Relaxed structures from a DFT study of Rh (Fm-3m); under a constant hydrostatic pressure of 8 GPa, in tension along [100]

They can include metastable forms, forms that only their symmetry keeps from distorting, and reference structures, such as a clean host or a free molecule. Many lattices were held, and may come from another functional.

The crystal (Rh), relaxed in r2SCAN with its tensile strain held at 1% and its other strains free, under a hydrostatic pressure of 8 GPa:
{"group": "I4/mmm", "cell": {"a": 2.655, "c": 3.804}, "sites": [["Rh", "2a", 0, 0, 0]]}

The crystal (Rh), relaxed in r2SCAN with its tensile strain held at 2.5% and its other strains free, under a hydrostatic pressure of 8 GPa:
{"group": "I4/mmm", "cell": {"a": 2.644, "c": 3.861}, "sites": [["Rh", "2a", 0, 0, 0]]}

The crystal (Rh), relaxed in r2SCAN with its tensile strain held at 5% and its other strains free, under a hydrostatic pressure of 8 GPa:
{"group": "I4/mmm", "cell": {"a": 2.626, "c": 3.955}, "sites": [["Rh", "2a", 0, 0, 0]]}

The crystal (Rh), relaxed in r2SCAN with its tensile strain held at 7.5% and its other strains free, under a hydrostatic pressure of 8 GPa:
{"group": "I4/mmm", "cell": {"a": 2.61, "c": 4.049}, "sites": [["Rh", "2a", 0, 0, 0]]}

The crystal (Rh), relaxed in r2SCAN with its tensile strain held at 10% and its other strains free, under a hydrostatic pressure of 8 GPa:
{"group": "I4/mmm", "cell": {"a": 2.595, "c": 4.143}, "sites": [["Rh", "2a", 0, 0, 0]]}

The crystal (Rh), relaxed in r2SCAN with its tensile strain held at 12.5% and its other strains free, under a hydrostatic pressure of 8 GPa:
{"group": "I4/mmm", "cell": {"a": 2.58, "c": 4.237}, "sites": [["Rh", "2a", 0, 0, 0]]}

The crystal (Rh), relaxed in r2SCAN with its tensile strain held at 15% and its other strains free, under a hydrostatic pressure of 8 GPa:
{"group": "I4/mmm", "cell": {"a": 2.565, "c": 4.332}, "sites": [["Rh", "2a", 0, 0, 0]]}

The crystal (Rh), relaxed in r2SCAN with its tensile strain held at 17.5% and its other strains free, under a hydrostatic pressure of 8 GPa:
{"group": "I4/mmm", "cell": {"a": 2.548, "c": 4.426}, "sites": [["Rh", "2a", 0, 0, 0]]}

The crystal (Rh), relaxed in r2SCAN with its tensile strain held at 20% and its other strains free, under a hydrostatic pressure of 8 GPa:
{"group": "I4/mmm", "cell": {"a": 2.534, "c": 4.52}, "sites": [["Rh", "2a", 0, 0, 0]]}

The crystal (Rh), relaxed in r2SCAN with its tensile strain held at 22.5% and its other strains free, under a hydrostatic pressure of 8 GPa:
{"group": "I4/mmm", "cell": {"a": 2.521, "c": 4.614}, "sites": [["Rh", "2a", 0, 0, 0]]}

The crystal (Rh), relaxed in r2SCAN with its tensile strain held at 25% and its other strains free, under a hydrostatic pressure of 8 GPa:
{"group": "I4/mmm", "cell": {"a": 2.511, "c": 4.708}, "sites": [["Rh", "2a", 0, 0, 0]]}

The crystal (Rh), relaxed in r2SCAN with its tensile strain held at 27.5% and its other strains free, under a hydrostatic pressure of 8 GPa:
{"group": "I4/mmm", "cell": {"a": 2.501, "c": 4.802}, "sites": [["Rh", "2a", 0, 0, 0]]}

The crystal (Rh), relaxed in r2SCAN with its tensile strain held at 30% and its other strains free, under a hydrostatic pressure of 8 GPa:
{"group": "I4/mmm", "cell": {"a": 2.492, "c": 4.897}, "sites": [["Rh", "2a", 0, 0, 0]]}

The crystal (Rh), relaxed in r2SCAN with its tensile strain held at 35% and its other strains free, under a hydrostatic pressure of 8 GPa:
{"group": "I4/mmm", "cell": {"a": 2.475, "c": 5.085}, "sites": [["Rh", "2a", 0, 0, 0]]}

The crystal (Rh), relaxed in r2SCAN with its tensile strain held at 37.5% and its other strains free, under a hydrostatic pressure of 8 GPa:
{"group": "I4/mmm", "cell": {"a": 2.467, "c": 5.179}, "sites": [["Rh", "2a", 0, 0, 0]]}

The crystal (Rh), relaxed in r2SCAN with its tensile strain held at 40% and its other strains free, under a hydrostatic pressure of 8 GPa:
{"group": "I4/mmm", "cell": {"a": 2.461, "c": 5.273}, "sites": [["Rh", "2a", 0, 0, 0]]}

The crystal (Rh), relaxed in r2SCAN with its tensile strain held at 32.5% and its other strains free, under a hydrostatic pressure of 8 GPa:
{"group": "I4/mmm", "cell": {"a": 2.483, "c": 4.991}, "sites": [["Rh", "2a", 0, 0, 0]]}

The crystal (Rh), relaxed in PBEsol with its tensile strain held at 1% and its other strains free, under a hydrostatic pressure of 8 GPa:
{"group": "I4/mmm", "cell": {"a": 2.642, "c": 3.786}, "sites": [["Rh", "2a", 0, 0, 0]]}

The crystal (Rh), relaxed in PBEsol with its tensile strain held at 2.5% and its other strains free, under a hydrostatic pressure of 8 GPa:
{"group": "I4/mmm", "cell": {"a": 2.631, "c": 3.842}, "sites": [["Rh", "2a", 0, 0, 0]]}

The crystal (Rh), relaxed in PBEsol with its tensile strain held at 5% and its other strains free, under a hydrostatic pressure of 8 GPa:
{"group": "I4/mmm", "cell": {"a": 2.613, "c": 3.936}, "sites": [["Rh", "2a", 0, 0, 0]]}

The crystal (Rh), relaxed in PBEsol with its tensile strain held at 7.5% and its other strains free, under a hydrostatic pressure of 8 GPa:
{"group": "I4/mmm", "cell": {"a": 2.598, "c": 4.03}, "sites": [["Rh", "2a", 0, 0, 0]]}

The crystal (Rh), relaxed in PBEsol with its tensile strain held at 10% and its other strains free, under a hydrostatic pressure of 8 GPa:
{"group": "I4/mmm", "cell": {"a": 2.582, "c": 4.123}, "sites": [["Rh", "2a", 0, 0, 0]]}

The crystal (Rh), relaxed in PBEsol with its tensile strain held at 12.5% and its other strains free, under a hydrostatic pressure of 8 GPa:
{"group": "I4/mmm", "cell": {"a": 2.568, "c": 4.217}, "sites": [["Rh", "2a", 0, 0, 0]]}

The crystal (Rh), relaxed in PBEsol with its tensile strain held at 15% and its other strains free, under a hydrostatic pressure of 8 GPa:
{"group": "I4/mmm", "cell": {"a": 2.552, "c": 4.311}, "sites": [["Rh", "2a", 0, 0, 0]]}

The crystal (Rh), relaxed in PBEsol with its tensile strain held at 17.5% and its other strains free, under a hydrostatic pressure of 8 GPa:
{"group": "I4/mmm", "cell": {"a": 2.537, "c": 4.404}, "sites": [["Rh", "2a", 0, 0, 0]]}

The crystal (Rh), relaxed in PBEsol with its tensile strain held at 20% and its other strains free, under a hydrostatic pressure of 8 GPa:
{"group": "I4/mmm", "cell": {"a": 2.523, "c": 4.498}, "sites": [["Rh", "2a", 0, 0, 0]]}

The crystal (Rh), relaxed in PBEsol with its tensile strain held at 22.5% and its other strains free, under a hydrostatic pressure of 8 GPa:
{"group": "I4/mmm", "cell": {"a": 2.511, "c": 4.592}, "sites": [["Rh", "2a", 0, 0, 0]]}

The crystal (Rh), relaxed in PBEsol with its tensile strain held at 25% and its other strains free, under a hydrostatic pressure of 8 GPa:
{"group": "I4/mmm", "cell": {"a": 2.5, "c": 4.685}, "sites": [["Rh", "2a", 0, 0, 0]]}

The crystal (Rh), relaxed in PBEsol with its tensile strain held at 27.5% and its other strains free, under a hydrostatic pressure of 8 GPa:
{"group": "I4/mmm", "cell": {"a": 2.491, "c": 4.779}, "sites": [["Rh", "2a", 0, 0, 0]]}

The crystal (Rh), relaxed in PBEsol with its tensile strain held at 30% and its other strains free, under a hydrostatic pressure of 8 GPa:
{"group": "I4/mmm", "cell": {"a": 2.482, "c": 4.873}, "sites": [["Rh", "2a", 0, 0, 0]]}

The crystal (Rh), relaxed in PBEsol with its tensile strain held at 35% and its other strains free, under a hydrostatic pressure of 8 GPa:
{"group": "I4/mmm", "cell": {"a": 2.466, "c": 5.06}, "sites": [["Rh", "2a", 0, 0, 0]]}

The crystal (Rh), relaxed in PBEsol with its tensile strain held at 37.5% and its other strains free, under a hydrostatic pressure of 8 GPa:
{"group": "I4/mmm", "cell": {"a": 2.459, "c": 5.154}, "sites": [["Rh", "2a", 0, 0, 0]]}

The crystal (Rh), relaxed in PBEsol with its tensile strain held at 40% and its other strains free, under a hydrostatic pressure of 8 GPa:
{"group": "I4/mmm", "cell": {"a": 2.452, "c": 5.248}, "sites": [["Rh", "2a", 0, 0, 0]]}

The crystal (Rh), relaxed in PBEsol with its tensile strain held at 32.5% and its other strains free, under a hydrostatic pressure of 8 GPa:
{"group": "I4/mmm", "cell": {"a": 2.474, "c": 4.967}, "sites": [["Rh", "2a", 0, 0, 0]]}

The crystal (Rh), relaxed in RPBE with its tensile strain held at 1% and its other strains free, under a hydrostatic pressure of 8 GPa:
{"group": "I4/mmm", "cell": {"a": 2.689, "c": 3.852}, "sites": [["Rh", "2a", 0, 0, 0]]}

The crystal (Rh), relaxed in RPBE with its tensile strain held at 2.5% and its other strains free, under a hydrostatic pressure of 8 GPa:
{"group": "I4/mmm", "cell": {"a": 2.677, "c": 3.909}, "sites": [["Rh", "2a", 0, 0, 0]]}

The crystal (Rh), relaxed in RPBE with its tensile strain held at 5% and its other strains free, under a hydrostatic pressure of 8 GPa:
{"group": "I4/mmm", "cell": {"a": 2.66, "c": 4.004}, "sites": [["Rh", "2a", 0, 0, 0]]}

The crystal (Rh), relaxed in RPBE with its tensile strain held at 7.5% and its other strains free, under a hydrostatic pressure of 8 GPa:
{"group": "I4/mmm", "cell": {"a": 2.644, "c": 4.1}, "sites": [["Rh", "2a", 0, 0, 0]]}

The crystal (Rh), relaxed in RPBE with its tensile strain held at 10% and its other strains free, under a hydrostatic pressure of 8 GPa:
{"group": "I4/mmm", "cell": {"a": 2.629, "c": 4.195}, "sites": [["Rh", "2a", 0, 0, 0]]}

The crystal (Rh), relaxed in RPBE with its tensile strain held at 12.5% and its other strains free, under a hydrostatic pressure of 8 GPa:
{"group": "I4/mmm", "cell": {"a": 2.614, "c": 4.29}, "sites": [["Rh", "2a", 0, 0, 0]]}

The crystal (Rh), relaxed in RPBE with its tensile strain held at 15% and its other strains free, under a hydrostatic pressure of 8 GPa:
{"group": "I4/mmm", "cell": {"a": 2.599, "c": 4.386}, "sites": [["Rh", "2a", 0, 0, 0]]}

The crystal (Rh), relaxed in RPBE with its tensile strain held at 17.5% and its other strains free, under a hydrostatic pressure of 8 GPa:
{"group": "I4/mmm", "cell": {"a": 2.583, "c": 4.481}, "sites": [["Rh", "2a", 0, 0, 0]]}

The crystal (Rh), relaxed in RPBE with its tensile strain held at 20% and its other strains free, under a hydrostatic pressure of 8 GPa:
{"group": "I4/mmm", "cell": {"a": 2.569, "c": 4.577}, "sites": [["Rh", "2a", 0, 0, 0]]}

The crystal (Rh), relaxed in RPBE with its tensile strain held at 22.5% and its other strains free, under a hydrostatic pressure of 8 GPa:
{"group": "I4/mmm", "cell": {"a": 2.558, "c": 4.672}, "sites": [["Rh", "2a", 0, 0, 0]]}

The crystal (Rh), relaxed in RPBE with its tensile strain held at 25% and its other strains free, under a hydrostatic pressure of 8 GPa:
{"group": "I4/mmm", "cell": {"a": 2.547, "c": 4.767}, "sites": [["Rh", "2a", 0, 0, 0]]}

The crystal (Rh), relaxed in RPBE with its tensile strain held at 27.5% and its other strains free, under a hydrostatic pressure of 8 GPa:
{"group": "I4/mmm", "cell": {"a": 2.537, "c": 4.863}, "sites": [["Rh", "2a", 0, 0, 0]]}

The crystal (Rh), relaxed in RPBE with its tensile strain held at 30% and its other strains free, under a hydrostatic pressure of 8 GPa:
{"group": "I4/mmm", "cell": {"a": 2.529, "c": 4.958}, "sites": [["Rh", "2a", 0, 0, 0]]}

The crystal (Rh), relaxed in RPBE with its tensile strain held at 35% and its other strains free, under a hydrostatic pressure of 8 GPa:
{"group": "I4/mmm", "cell": {"a": 2.513, "c": 5.149}, "sites": [["Rh", "2a", 0, 0, 0]]}

The crystal (Rh), relaxed in RPBE with its tensile strain held at 37.5% and its other strains free, under a hydrostatic pressure of 8 GPa:
{"group": "I4/mmm", "cell": {"a": 2.506, "c": 5.244}, "sites": [["Rh", "2a", 0, 0, 0]]}

The crystal (Rh), relaxed in RPBE with its tensile strain held at 40% and its other strains free, under a hydrostatic pressure of 8 GPa:
{"group": "I4/mmm", "cell": {"a": 2.499, "c": 5.339}, "sites": [["Rh", "2a", 0, 0, 0]]}

The crystal (Rh), relaxed in RPBE with its tensile strain held at 32.5% and its other strains free, under a hydrostatic pressure of 8 GPa:
{"group": "I4/mmm", "cell": {"a": 2.52, "c": 5.053}, "sites": [["Rh", "2a", 0, 0, 0]]}
